Relaxed point defects in Ta2W2O11 (R-3m)

Each is one defect in a periodic cell, named by the atoms that it adds and removes. Nearby atoms may have rearranged, and its site needn't be the most stable one. Unless it was free, the lattice is the bulk crystal's, which may come from another functional.

Mo in place of one Ta atom (MoO44Ta7W8, charge -1, atomic moments summing to 1.8 μB), loosely relaxed in r2SCAN+rVV10:
60
Lattice="-5.644 -3.2586 8.3271 0 6.5172 8.3271 -5.644 3.2586 -8.3271" pbc="T T T"
Mo -5.633 3.251 -5.172
O -5.662 1.637 -4.146
O -7.053 4.061 -4.122
O -4.251 4.071 -4.142
O -9.939 0.78 -1.871
O -7.019 0.784 -1.859
O -4.282 0.788 -1.869
O -1.363 0.781 -1.877
O -2.831 3.313 -1.883
O -7.101 5.683 -1.853
O -4.191 5.672 -1.874
O -5.65 8.21 -1.875
O -8.479 3.304 -1.849
W -2.82 1.631 -1.262
W -8.479 1.621 -1.242
W -5.639 6.526 -1.25
O -5.64 3.259 -0.478
O -8.47 1.627 0.492
O -2.829 1.637 0.471
O -5.64 6.51 0.483
W -5.637 3.263 1.253
O -5.627 1.581 1.871
O -7.093 4.113 1.869
O -4.174 4.106 1.858
Ta -5.638 0.001 3.169
Ta -8.468 4.894 3.159
Ta -2.827 4.883 3.179
O -7.066 0.811 4.133
O -8.481 3.254 4.132
O -4.233 0.803 4.161
O -2.826 3.257 4.165
O -7.066 5.708 4.156
O -4.24 5.698 4.161
O -1.415 5.7 4.179
Ta -8.494 1.62 5.129
Ta -2.782 1.605 5.142
Ta -5.651 6.55 5.141
O -7.113 2.41 6.423
O -4.19 2.414 6.44
O -5.649 4.942 6.435
W -5.651 3.254 7.04
O -5.689 -0.071 7.863
O -8.534 4.892 7.855
O -2.766 4.937 7.857
O -5.652 3.25 8.775
W -5.639 -0.007 9.597
W -8.45 4.887 9.592
W -2.793 4.908 9.59
O -7.095 0.836 10.226
O -4.169 0.867 10.165
O -8.454 3.201 10.222
O -2.802 3.214 10.2
O -6.963 5.731 10.166
O -4.261 5.745 10.203
O -1.346 5.75 10.214
O -5.64 -1.662 10.262
O -9.873 5.714 10.259
O -4.239 2.442 12.482
O -5.649 4.884 12.487
Ta -5.646 3.257 13.481

Mo in place of one Ta atom (MoO44Ta7W8, charge -3, atomic moments summing to 3.5 μB), loosely relaxed in r2SCAN+rVV10:
60
Lattice="-5.644 -3.2586 8.3271 0 6.5172 8.3271 -5.644 3.2586 -8.3271" pbc="T T T"
Mo -5.648 3.257 -5.23
O -4.235 4.068 -4.124
O -7.019 0.788 -1.86
O -1.362 0.798 -1.864
O -8.47 3.298 -1.867
O -2.81 3.286 -1.859
O -4.205 5.696 -1.863
O -5.635 8.191 -1.87
O -9.934 0.779 -1.841
O -4.296 0.784 -1.841
O -7.114 5.658 -1.838
W -8.471 1.624 -1.237
W -2.827 1.616 -1.222
W -5.659 6.515 -1.223
O -5.675 3.241 -0.489
O -8.448 1.643 0.499
O -2.822 1.652 0.519
O -5.62 6.501 0.518
W -5.629 3.269 1.25
O -5.648 1.603 1.896
O -7.083 4.09 1.893
O -4.159 4.115 1.85
Ta -5.643 -0.002 3.183
Ta -8.466 4.887 3.185
Ta -2.813 4.894 3.17
O -7.061 0.797 4.155
O -4.227 0.806 4.16
O -1.421 0.827 4.171
O -8.483 3.257 4.151
O -2.817 3.271 4.163
O -7.064 5.711 4.166
O -4.224 5.703 4.158
O -1.414 5.707 4.17
O -5.643 8.133 4.174
Ta -8.521 1.594 5.133
Ta -2.773 1.609 5.124
Ta -5.637 6.57 5.125
O -4.197 2.408 6.434
O -5.65 4.933 6.431
O -7.111 2.413 6.46
W -5.649 3.254 7.048
O -5.648 -0.056 7.828
O -8.519 4.918 7.827
O -2.801 4.891 7.807
O -5.651 3.254 8.791
W -5.627 0.025 9.57
W -8.439 4.891 9.569
W -2.831 4.883 9.557
O -4.15 0.876 10.146
O -6.966 5.746 10.149
O -5.624 -1.611 10.24
O -7.094 0.856 10.209
O -8.45 3.205 10.206
O -2.843 3.206 10.206
O -9.857 5.71 10.237
O -4.294 5.715 10.196
O -1.398 5.714 10.182
O -4.243 2.438 12.499
O -5.645 4.883 12.5
Ta -5.646 3.255 13.499

Mo in place of one Ta atom (MoO44Ta7W8, charge -2, atomic moments summing to 2.7 μB), loosely relaxed in r2SCAN+rVV10:
60
Lattice="-5.644 -3.2586 8.3271 0 6.5172 8.3271 -5.644 3.2586 -8.3271" pbc="T T T"
Mo -5.65 3.255 -5.223
O -4.233 4.072 -4.117
O -9.93 0.783 -1.869
O -7.013 0.793 -1.858
O -4.27 0.799 -1.859
O -1.352 0.776 -1.857
O -8.463 3.305 -1.856
O -2.823 3.308 -1.853
O -7.087 5.677 -1.858
O -4.189 5.676 -1.852
O -5.647 8.213 -1.861
W -8.47 1.626 -1.241
W -2.81 1.628 -1.238
W -5.638 6.526 -1.238
O -5.648 3.255 -0.476
O -8.449 1.638 0.494
O -2.845 1.642 0.496
O -5.643 6.49 0.496
W -5.637 3.262 1.257
O -5.631 1.584 1.88
O -7.088 4.107 1.878
O -4.175 4.107 1.857
Ta -5.643 -0.001 3.179
Ta -8.466 4.889 3.177
Ta -2.82 4.889 3.174
O -7.063 0.799 4.145
O -8.485 3.26 4.143
O -4.237 0.8 4.161
O -1.426 0.821 4.176
O -2.823 3.265 4.162
O -7.07 5.708 4.157
O -4.228 5.699 4.16
O -1.411 5.703 4.185
O -5.645 8.131 4.177
Ta -8.517 1.599 5.128
Ta -2.773 1.608 5.129
Ta -5.637 6.57 5.128
O -7.102 2.416 6.431
O -4.186 2.416 6.44
O -5.644 4.941 6.437
W -5.645 3.257 7.044
O -5.668 -0.065 7.836
O -8.534 4.905 7.836
O -2.786 4.913 7.83
O -5.655 3.255 8.786
W -5.634 0.021 9.576
W -8.442 4.886 9.577
W -2.838 4.879 9.571
O -5.631 -1.616 10.244
O -7.102 0.85 10.215
O -4.157 0.874 10.164
O -8.456 3.199 10.213
O -2.822 3.185 10.191
O -9.859 5.706 10.246
O -6.966 5.739 10.166
O -4.294 5.739 10.198
O -1.407 5.703 10.198
O -4.245 2.442 12.494
O -5.653 4.88 12.497
Ta -5.646 3.257 13.494

Mo in place of one Ta atom (MoO44Ta7W8, atomic moments summing to 0.9 μB), loosely relaxed in r2SCAN+rVV10:
60
Lattice="-5.644 -3.2586 8.3271 0 6.5172 8.3271 -5.644 3.2586 -8.3271" pbc="T T T"
O -6.954 2.5 -6.373
Mo -5.591 3.284 -5.095
O -4.269 4.042 -4.15
O -5.652 1.648 -4.14
O -7.036 4.047 -4.136
O -9.945 0.771 -1.882
O -7.026 0.774 -1.866
O -4.286 0.779 -1.87
O -1.371 0.774 -1.898
O -8.486 3.298 -1.867
O -2.843 3.308 -1.902
O -4.193 5.647 -1.899
O -7.107 5.664 -1.874
O -5.653 8.187 -1.904
W -8.488 1.613 -1.253
W -2.82 1.622 -1.271
W -5.644 6.51 -1.273
O -5.641 3.256 -0.478
O -8.492 1.612 0.482
O -2.808 1.619 0.46
O -5.646 6.522 0.458
W -5.644 3.253 1.252
O -5.634 1.565 1.867
O -7.102 4.102 1.869
O -4.184 4.098 1.86
Ta -5.638 -0.015 3.148
Ta -8.469 4.891 3.151
Ta -2.835 4.877 3.175
O -7.071 0.803 4.147
O -8.483 3.237 4.145
O -4.24 0.804 4.162
O -2.83 3.245 4.16
O -7.061 5.687 4.168
O -4.244 5.691 4.166
O -1.417 5.694 4.16
Ta -2.806 1.603 5.143
Ta -5.654 6.537 5.148
Ta -8.407 1.656 5.19
O -4.172 2.42 6.449
O -7.097 2.415 6.452
O -5.634 4.948 6.458
W -5.617 3.269 7.067
O -5.691 -0.073 7.875
O -8.554 4.877 7.872
O -2.724 4.935 7.895
O -5.602 3.271 8.795
W -5.649 -0.021 9.608
W -8.487 4.891 9.606
W -2.756 4.919 9.625
O -7.102 0.841 10.213
O -4.179 0.849 10.184
O -8.472 3.206 10.219
O -2.783 3.22 10.211
O -6.996 5.726 10.181
O -4.245 5.742 10.206
O -5.665 -1.673 10.293
O -9.928 5.709 10.282
O -4.234 2.438 12.472
O -5.646 4.88 12.471
Ta -5.648 3.249 13.467

Mo in place of one Ta atom (MoO121Ta21W22, charge +1), relaxed in r2SCAN+rVV10:
165
Lattice="-11.2881 -3.2586 8.3271 -2.822 -11.405 -8.3271 11.2881 -9.7757 0" pbc="T T T"
W 2.828 -17.915 -7.051
W -0.053 -13.001 -7.01
O 1.365 -17.068 -6.435
O 4.295 -17.078 -6.446
O 7.015 -17.106 -6.429
O -0.015 -14.697 -6.42
O 1.436 -12.182 -6.429
O -4.139 -12.167 -6.337
O -1.498 -12.165 -6.337
O -2.822 -9.878 -6.334
Ta 2.823 -21.19 -5.157
Ta 0.01 -16.293 -5.151
Ta 5.658 -16.285 -5.152
Ta 2.828 -11.406 -5.156
Mo -2.82 -11.407 -5.01
O 4.266 -20.376 -4.172
O 5.67 -17.943 -4.17
O -4.228 -15.446 -4.168
O -1.416 -15.448 -4.167
O -8.469 -13.031 -4.153
O 2.83 -13.036 -4.161
O 1.383 -10.602 -4.169
O -0.021 -8.167 -4.172
O -1.409 -5.702 -4.153
O 1.434 -20.35 -4.149
O -0.016 -17.908 -4.134
O 1.413 -15.478 -4.15
O 4.237 -15.501 -4.146
O 7.058 -15.476 -4.15
O -2.819 -12.972 -4.126
O -4.176 -10.622 -4.128
O -1.464 -10.621 -4.128
O 4.213 -10.58 -4.139
Ta -0.002 -19.562 -3.169
Ta 2.829 -14.658 -3.165
Ta 8.473 -14.652 -3.158
Ta -2.823 -14.732 -3.126
Ta -5.698 -9.743 -3.128
Ta 0.057 -9.741 -3.129
O 0.004 -21.128 -1.876
O -1.366 -18.793 -1.852
O 1.348 -18.758 -1.854
O 4.277 -18.763 -1.866
O -8.469 -16.238 -1.869
O -2.821 -16.249 -1.868
O 2.809 -16.235 -1.858
O -9.828 -13.881 -1.863
O -7.104 -13.877 -1.869
O -4.175 -13.869 -1.879
O -1.47 -13.868 -1.879
O 1.458 -13.876 -1.871
O 4.183 -13.881 -1.867
O 7.112 -13.872 -1.862
O -5.628 -11.349 -1.886
O -0.014 -11.348 -1.885
O 5.65 -11.347 -1.869
O -4.274 -9.002 -1.882
O -1.363 -9 -1.88
O 1.369 -8.987 -1.865
O 4.296 -8.979 -1.852
O -2.817 -6.463 -1.87
O 2.838 -6.458 -1.861
O -1.456 -4.1 -1.864
O -4.277 -18.789 -1.845
W -11.293 -13.04 -1.255
W -5.643 -13.034 -1.262
W -0.004 -13.033 -1.262
W 5.645 -13.034 -1.253
W -2.82 -8.148 -1.261
W 0.005 -3.251 -1.254
W -2.821 -17.95 -1.24
W 2.801 -17.914 -1.244
W 2.843 -8.134 -1.242
O -5.636 -16.295 -0.462
O -0.013 -16.297 -0.466
O -8.466 -11.396 -0.461
O -2.826 -11.4 -0.462
O 2.819 -11.392 -0.465
O -5.644 -6.527 -0.463
O 0.008 -6.513 -0.459
O 5.649 -6.516 -0.454
O -2.821 -21.272 -0.415
O -11.365 -16.249 -0.414
O 8.547 -11.359 -0.415
O -2.821 -17.95 0.487
O -8.457 -17.928 0.475
O 2.793 -17.911 0.484
O -11.308 -13.044 0.476
O -5.647 -13.036 0.469
O -0.003 -13.033 0.468
O 5.643 -13.032 0.476
O 8.49 -8.16 0.476
O -2.822 -8.145 0.47
O 2.85 -8.13 0.486
O 0.007 -3.233 0.477
W -2.821 -21.246 1.316
W -5.648 -16.295 1.268
W -0.008 -16.294 1.264
W -8.471 -11.403 1.27
W -2.826 -11.399 1.268
W 2.827 -11.399 1.265
W -5.641 -6.512 1.268
W 0.002 -6.506 1.272
W -2.764 -1.596 1.316
O -1.371 -20.364 1.899
O -5.635 -17.984 1.886
O -0.014 -17.983 1.885
O -7.115 -15.452 1.881
O -4.191 -15.45 1.877
O -1.47 -15.451 1.869
O 1.453 -15.448 1.873
O -8.47 -13.09 1.886
O -2.827 -13.087 1.882
O 2.82 -13.085 1.875
O -9.935 -10.56 1.878
O -7.013 -10.555 1.886
O -4.288 -10.556 1.882
O -1.362 -10.555 1.878
O 1.37 -10.552 1.876
O 4.297 -10.557 1.878
O 7.036 -10.551 1.896
O -5.65 -8.194 1.89
O 0.004 -8.192 1.886
O 5.653 -8.194 1.893
O -7.108 -5.673 1.869
O -4.179 -5.662 1.884
O -1.46 -5.663 1.884
O 1.467 -5.666 1.884
O -2.804 -3.291 1.906
Ta -2.822 -14.659 3.171
Ta 2.819 -14.662 3.165
Ta -11.292 -9.767 3.173
Ta -5.648 -9.775 3.179
Ta -0.004 -9.774 3.17
Ta -2.832 -4.89 3.176
O -2.82 -16.292 4.163
O -4.241 -13.852 4.162
O -1.412 -13.848 4.158
O 1.411 -13.848 4.154
O -5.644 -11.403 4.175
O 0.002 -11.402 4.16
O -9.88 -8.982 4.184
O -7.056 -8.96 4.175
O -4.231 -8.955 4.166
O -1.404 -8.955 4.173
O 1.42 -8.961 4.16
O -8.474 -6.521 4.156
O -2.8 -6.503 4.191
O -7.056 -4.075 4.162
O -4.234 -4.073 4.175
Ta -5.636 -13.034 5.165
Ta 0.002 -13.033 5.15
Ta -2.825 -8.154 5.164
Ta -8.466 -8.136 5.162
Ta -5.653 -3.263 5.165
O 0.006 -14.61 6.434
O -1.358 -12.252 6.443
O 1.364 -12.25 6.441
O -4.277 -12.253 6.458
O -2.817 -9.726 6.454
O -9.824 -7.36 6.462
O -7.108 -7.356 6.458
O -4.178 -7.363 6.459
W -2.812 -11.413 7.072
W -5.641 -6.52 7.072
